Relaxed crystal structures

Dy6ErS8 (Fm-3m), relaxed in r2SCAN:
{"group": "Fm-3m", "cell": {"a": 10.986}, "sites": [["Dy", "24d", 0, 0.25, 0.25], ["Er", "4a", 0, 0, 0], ["S", "8c", 0.25, 0.25, 0.25], ["S", "24e", 0.2484, 0, 0]]}

Li6CuH8 (Fm-3m), relaxed in r2SCAN:
{"group": "Fm-3m", "cell": {"a": 7.899}, "sites": [["Li", "24d", 0, 0.25, 0.25], ["Cu", "4a", 0, 0, 0], ["H", "8c", 0.25, 0.25, 0.25], ["H", "24e", 0.2206, 0, 0]]}

Pd8H7 (Fm-3m), relaxed in r2SCAN:
{"group": "Fm-3m", "cell": {"a": 8.16}, "sites": [["H", "24d", 0, 0.25, 0.25], ["H", "4a", 0, 0, 0], ["Pd", "8c", 0.25, 0.25, 0.25], ["Pd", "24e", 0.2501, 0, 0]]}

Li6RhH8 (Fm-3m), relaxed in PBEsol:
{"group": "Fm-3m", "cell": {"a": 7.966}, "sites": [["Li", "24d", 0, 0.25, 0.25], ["Rh", "4a", 0, 0, 0], ["H", "8c", 0.25, 0.25, 0.25], ["H", "24e", 0.2136, 0, 0]]}

Li6RhH8 (Fm-3m), relaxed in r2SCAN:
{"group": "Fm-3m", "cell": {"a": 8.01}, "sites": [["Li", "24d", 0, 0.25, 0.25], ["Rh", "4a", 0, 0, 0], ["H", "8c", 0.25, 0.25, 0.25], ["H", "24e", 0.213, 0, 0]]}

Li6PdH8 (Fm-3m), relaxed in r2SCAN:
{"group": "Fm-3m", "cell": {"a": 8.039}, "sites": [["Li", "24d", 0, 0.25, 0.25], ["Pd", "4a", 0, 0, 0], ["H", "8c", 0.25, 0.25, 0.25], ["H", "24e", 0.2214, 0, 0]]}

Na6RhH8 (Fm-3m), relaxed in r2SCAN:
{"group": "Fm-3m", "cell": {"a": 9.235}, "sites": [["Na", "24d", 0, 0.25, 0.25], ["Rh", "4a", 0, 0, 0], ["H", "8c", 0.25, 0.25, 0.25], ["H", "24e", 0.1833, 0, 0]]}

Li6Pd2H7 (Fm-3m), relaxed in PBEsol:
{"group": "Fm-3m", "cell": {"a": 7.877}, "sites": [["H", "24d", 0, 0.25, 0.25], ["H", "4a", 0, 0, 0], ["Pd", "8c", 0.25, 0.25, 0.25], ["Li", "24e", 0.2363, 0, 0]]}

Hf6NbN8 (Fm-3m), relaxed in r2SCAN:
{"group": "Fm-3m", "cell": {"a": 8.961}, "sites": [["Hf", "24d", 0, 0.25, 0.25], ["Nb", "4a", 0, 0, 0], ["N", "8c", 0.25, 0.25, 0.25], ["N", "24e", 0.2412, 0, 0]]}

Zr6NbN8 (Fm-3m), relaxed in r2SCAN:
{"group": "Fm-3m", "cell": {"a": 9.075}, "sites": [["Zr", "24d", 0, 0.25, 0.25], ["Nb", "4a", 0, 0, 0], ["N", "8c", 0.25, 0.25, 0.25], ["N", "24e", 0.2371, 0, 0]]}

Na6GaH8 (Fm-3m), relaxed in PBEsol:
{"group": "Fm-3m", "cell": {"a": 9.375}, "sites": [["Na", "24d", 0, 0.25, 0.25], ["Ga", "4a", 0, 0, 0], ["H", "8c", 0.25, 0.25, 0.25], ["H", "24e", 0.1995, 0, 0]]}

Zr6TaN8 (Fm-3m), relaxed in r2SCAN:
{"group": "Fm-3m", "cell": {"a": 9.08}, "sites": [["Zr", "24d", 0, 0.25, 0.25], ["Ta", "4a", 0, 0, 0], ["N", "8c", 0.25, 0.25, 0.25], ["N", "24e", 0.2347, 0, 0]]}

Zr6WN8 (Fm-3m), relaxed in r2SCAN:
{"group": "Fm-3m", "cell": {"a": 9.044}, "sites": [["Zr", "24d", 0, 0.25, 0.25], ["W", "4a", 0, 0, 0], ["N", "8c", 0.25, 0.25, 0.25], ["N", "24e", 0.2368, 0, 0]]}

Hf6TaN8 (Fm-3m), relaxed in r2SCAN:
{"group": "Fm-3m", "cell": {"a": 8.963}, "sites": [["Hf", "24d", 0, 0.25, 0.25], ["Ta", "4a", 0, 0, 0], ["N", "8c", 0.25, 0.25, 0.25], ["N", "24e", 0.2392, 0, 0]]}

Zr6NbN8 (Fm-3m), relaxed in PBEsol:
{"group": "Fm-3m", "cell": {"a": 9.01}, "sites": [["Zr", "24d", 0, 0.25, 0.25], ["Nb", "4a", 0, 0, 0], ["N", "8c", 0.25, 0.25, 0.25], ["N", "24e", 0.2384, 0, 0]]}

Zr6NbN8 (P4332), relaxed in r2SCAN:
{"group": "P4_332", "cell": {"a": 9.058}, "sites": [["Nb", "4a", 0.125, 0.125, 0.125], ["Zr", "12d", 0.125, 0.3697, 0.8803], ["Zr", "12d", 0.125, 0.635, 0.615], ["N", "8c", 0.373, 0.373, 0.373], ["N", "24e", 0.1306, 0.3765, 0.1252]]}

Zr6NbN8 (P63/mmc), relaxed in r2SCAN:
{"group": "P6_3/mmc", "cell": {"a": 6.348, "c": 10.691}, "sites": [["Zr", "6g", 0.5, 0, 0], ["Zr", "6h", 0.8382, 0.6764, 0.25], ["Nb", "2c", "1/3", "2/3", 0.25], ["N", "4f", "2/3", "1/3", 0.12], ["N", "12k", 0.1765, 0.353, 0.126]]}

Zr6NbN8 (Cmmm), relaxed in r2SCAN:
{"group": "Cmmm", "cell": {"a": 6.422, "b": 9.064, "c": 6.405}, "sites": [["Nb", "2c", 0.5, 0, 0.5], ["Zr", "2b", 0.5, 0, 0], ["Zr", "2d", 0, 0, 0.5], ["Zr", "8m", 0.25, 0.25, 0.2464], ["N", "8o", 0.2613, 0, 0.2593], ["N", "4i", 0, 0.2592, 0], ["N", "4j", 0, 0.2499, 0.5]]}

Zr6NbN8 (Amm2), no spin, relaxed in r2SCAN:
{"group": "Amm2", "cell": {"a": 6.393, "b": 6.423, "c": 9.118}, "sites": [["Nb", "2b", 0.5, 0, 0.515], ["Zr", "2a", 0, 0, 0.4945], ["Zr", "2b", 0.5, 0, -0.0112], ["Zr", "8f", 0.2472, 0.2502, 0.2457], ["N", "8f", 0.2615, 0.2637, -0.0048], ["N", "2a", 0, 0, 0.2557], ["N", "2a", 0, 0, 0.7364], ["N", "2b", 0.5, 0, 0.2454], ["N", "2b", 0.5, 0, 0.7486]]}

Zr6NbN8 (Cm), relaxed in r2SCAN:
{"group": "Cm", "cell": {"a": 11.152, "b": 6.422, "c": 5.542, "beta": 109.85}, "sites": [["Zr", "2a", 0, 0, 0], ["Zr", "2a", 0.261, 0, 0.53], ["Zr", "4b", 0.0025, 0.2578, 0.4963], ["Zr", "4b", 0.2494, 0.2555, 0.0039], ["Nb", "2a", 0.7432, 0, 0.4622], ["N", "2a", 0.1241, 0, 0.749], ["N", "2a", 0.3707, 0, 0.2657], ["N", "2a", 0.6325, 0, 0.732], ["N", "2a", 0.8791, 0, 0.2496], ["N", "4b", 0.1313, 0.2401, 0.2625], ["N", "4b", 0.3699, 0.2682, 0.7324]]}
